Relaxed crystal structures

Ti3Au4C2 (R-3m), relaxed in r2SCAN:
{"group": "R-3m", "cell": {"a": 3.067, "c": 47.855}, "sites": [["Ti", "3a", 0, 0, 0], ["Ti", "6c", 0, 0, 0.383], ["C", "6c", 0, 0, 0.3063], ["Au", "6c", 0, 0, 0.0944], ["Au", "6c", 0, 0, 0.1904]]}

Ti3Pt2Au2C2 (R-3m), relaxed in r2SCAN:
{"group": "R-3m", "cell": {"a": 2.988, "c": 48.125}, "sites": [["Ti", "3a", 0, 0, 0], ["Ti", "6c", 0, 0, 0.3841], ["C", "6c", 0, 0, 0.3063], ["Pt", "6c", 0, 0, 0.0934], ["Au", "6c", 0, 0, 0.1909]]}

Ti3Ir2C2 (R-3m), relaxed in r2SCAN:
{"group": "R-3m", "cell": {"a": 2.95, "c": 34.127}, "sites": [["Ti", "3a", 0, 0, 0], ["Ti", "6c", 0, 0, 0.4061], ["C", "6c", 0, 0, 0.2953], ["Ir", "6c", 0, 0, 0.1327]]}

Ti3Os2C2 (R-3m), relaxed in r2SCAN:
{"group": "R-3m", "cell": {"a": 2.941, "c": 34.28}, "sites": [["Ti", "3a", 0, 0, 0], ["Ti", "6c", 0, 0, 0.4056], ["C", "6c", 0, 0, 0.2952], ["Os", "6c", 0, 0, 0.1369]]}

Ti3W2Pt2C4 (R-3m), relaxed in r2SCAN:
{"group": "R-3m", "cell": {"a": 2.984, "c": 49.961}, "sites": [["Ti", "3a", 0, 0, 0], ["Ti", "6c", 0, 0, 0.2827], ["C", "6c", 0, 0, 0.3588], ["C", "6c", 0, 0, 0.0768], ["W", "6c", 0, 0, 0.4346], ["Pt", "6c", 0, 0, 0.1434]]}

Ti3Pt4C2 (R-3m), relaxed in r2SCAN:
{"group": "R-3m", "cell": {"a": 2.943, "c": 47.711}, "sites": [["Ti", "3a", 0, 0, 0], ["Ti", "6c", 0, 0, 0.385], ["C", "6c", 0, 0, 0.3059], ["Pt", "6c", 0, 0, 0.0953], ["Pt", "6c", 0, 0, 0.1898]]}

Ti3B4C2 (R-3m), relaxed in r2SCAN:
{"group": "R-3m", "cell": {"a": 3.059, "c": 30.498}, "sites": [["Ti", "3a", 0, 0, 0], ["Ti", "6c", 0, 0, 0.2537], ["C", "6c", 0, 0, 0.3743], ["B", "6c", 0, 0, 0.1286], ["B", "6c", 0, 0, 0.4691]]}

Ti3B4C2 (R-3m), relaxed in r2SCAN:
{"group": "R-3m", "cell": {"a": 3.057, "c": 29.913}, "sites": [["Ti", "3a", 0, 0, 0], ["Ti", "6c", 0, 0, 0.4146], ["C", "6c", 0, 0, 0.2914], ["B", "6c", 0, 0, 0.1333], ["B", "6c", 0, 0, 0.1971]]}

Ti2W2B4C3 (R-3m), relaxed in r2SCAN:
{"group": "R-3m", "cell": {"a": 3.001, "c": 39.289}, "sites": [["C", "3a", 0, 0, 0], ["Ti", "6c", 0, 0, 0.3657], ["C", "6c", 0, 0, 0.2687], ["W", "6c", 0, 0, 0.097], ["B", "6c", 0, 0, 0.1972], ["B", "6c", 0, 0, 0.153]]}

Ti3Nb2B4C4 (R-3m), relaxed in PBEsol:
{"group": "R-3m", "cell": {"a": 3.061, "c": 45.58}, "sites": [["Ti", "3a", 0, 0, 0], ["Ti", "6c", 0, 0, 0.2791], ["C", "6c", 0, 0, 0.3605], ["C", "6c", 0, 0, 0.0813], ["Nb", "6c", 0, 0, 0.4432], ["B", "6c", 0, 0, 0.1468], ["B", "6c", 0, 0, 0.188]]}

Ti3Mo2B4C4 (R-3m), relaxed in PBEsol:
{"group": "R-3m", "cell": {"a": 3.017, "c": 45.175}, "sites": [["Ti", "3a", 0, 0, 0], ["Ti", "6c", 0, 0, 0.278], ["C", "6c", 0, 0, 0.361], ["C", "6c", 0, 0, 0.083], ["Mo", "6c", 0, 0, 0.4435], ["B", "6c", 0, 0, 0.1436], ["B", "6c", 0, 0, 0.1831]]}

Ti3W2B4C4 (R-3m), relaxed in PBEsol:
{"group": "R-3m", "cell": {"a": 3.019, "c": 45.264}, "sites": [["Ti", "3a", 0, 0, 0], ["Ti", "6c", 0, 0, 0.2782], ["C", "6c", 0, 0, 0.3609], ["C", "6c", 0, 0, 0.0829], ["W", "6c", 0, 0, 0.4435], ["B", "6c", 0, 0, 0.1438], ["B", "6c", 0, 0, 0.1831]]}

Ti14W4B4C17 (R-3m), relaxed in r2SCAN:
{"group": "R-3m", "cell": {"a": 3.044, "c": 143.651}, "sites": [["C", "3a", 0, 0, 0], ["Ti", "6c", 0, 0, 0.3246], ["C", "6c", 0, 0, 0.3508], ["Ti", "6c", 0, 0, 0.0262], ["C", "6c", 0, 0, 0.2984], ["W", "6c", 0, 0, 0.3772], ["C", "6c", 0, 0, 0.2806], ["Ti", "6c", 0, 0, 0.0616], ["C", "6c", 0, 0, 0.4036], ["Ti", "6c", 0, 0, 0.2542], ["C", "6c", 0, 0, 0.0878], ["Ti", "6c", 0, 0, 0.4298], ["C", "6c", 0, 0, 0.2281], ["Ti", "6c", 0, 0, 0.1139], ["C", "6c", 0, 0, 0.4561], ["Ti", "6c", 0, 0, 0.2019], ["C", "6c", 0, 0, 0.1403], ["W", "6c", 0, 0, 0.4823], ["B", "6c", 0, 0, 0.1596], ["B", "6c", 0, 0, 0.172]]}

Ti14W4B4C17 (R-3m), relaxed in PBEsol:
{"group": "R-3m", "cell": {"a": 3.024, "c": 142.736}, "sites": [["C", "3a", 0, 0, 0], ["Ti", "6c", 0, 0, 0.3246], ["C", "6c", 0, 0, 0.3508], ["Ti", "6c", 0, 0, 0.0262], ["C", "6c", 0, 0, 0.2984], ["W", "6c", 0, 0, 0.3772], ["C", "6c", 0, 0, 0.2806], ["Ti", "6c", 0, 0, 0.0616], ["C", "6c", 0, 0, 0.4035], ["Ti", "6c", 0, 0, 0.2543], ["C", "6c", 0, 0, 0.0877], ["Ti", "6c", 0, 0, 0.4298], ["C", "6c", 0, 0, 0.2282], ["Ti", "6c", 0, 0, 0.1138], ["C", "6c", 0, 0, 0.456], ["Ti", "6c", 0, 0, 0.2021], ["C", "6c", 0, 0, 0.1401], ["W", "6c", 0, 0, 0.4822], ["B", "6c", 0, 0, 0.1595], ["B", "6c", 0, 0, 0.172]]}

Sc2Ti12W4B4C17 (R-3m), relaxed in r2SCAN:
{"group": "R-3m", "cell": {"a": 3.064, "c": 145.186}, "sites": [["C", "3a", 0, 0, 0], ["Ti", "6c", 0, 0, 0.3247], ["C", "6c", 0, 0, 0.3506], ["Ti", "6c", 0, 0, 0.0259], ["C", "6c", 0, 0, 0.2989], ["W", "6c", 0, 0, 0.3766], ["C", "6c", 0, 0, 0.2813], ["Ti", "6c", 0, 0, 0.0609], ["C", "6c", 0, 0, 0.4026], ["Ti", "6c", 0, 0, 0.2551], ["C", "6c", 0, 0, 0.0864], ["Sc", "6c", 0, 0, 0.4296], ["C", "6c", 0, 0, 0.227], ["Ti", "6c", 0, 0, 0.1143], ["C", "6c", 0, 0, 0.4569], ["Ti", "6c", 0, 0, 0.2016], ["C", "6c", 0, 0, 0.1408], ["W", "6c", 0, 0, 0.4827], ["B", "6c", 0, 0, 0.16], ["B", "6c", 0, 0, 0.1723]]}

Ti14W4B4C17 (P-3m1), relaxed in r2SCAN:
{"group": "P-3m1", "cell": {"a": 3.031, "c": 48.535}, "sites": [["C", "1a", 0, 0, 0], ["Ti", "2d", "1/3", "2/3", 0.9739], ["C", "2d", "1/3", "2/3", 0.052], ["W", "2c", 0, 0, 0.0785], ["C", "2d", "1/3", "2/3", 0.105], ["Ti", "2d", "1/3", "2/3", 0.8684], ["C", "2c", 0, 0, 0.1571], ["Ti", "2d", "1/3", "2/3", 0.1823], ["B", "2c", 0, 0, 0.2168], ["B", "2d", "1/3", "2/3", 0.7832], ["Ti", "2d", "1/3", "2/3", 0.2516], ["C", "2c", 0, 0, 0.2761], ["Ti", "2d", "1/3", "2/3", 0.6978], ["C", "2d", "1/3", "2/3", 0.3281], ["Ti", "2c", 0, 0, 0.3534], ["C", "2d", "1/3", "2/3", 0.6201], ["Ti", "2d", "1/3", "2/3", 0.4052], ["C", "2c", 0, 0, 0.4319], ["W", "2d", "1/3", "2/3", 0.5425], ["C", "2c", 0, 0, 0.4861]]}
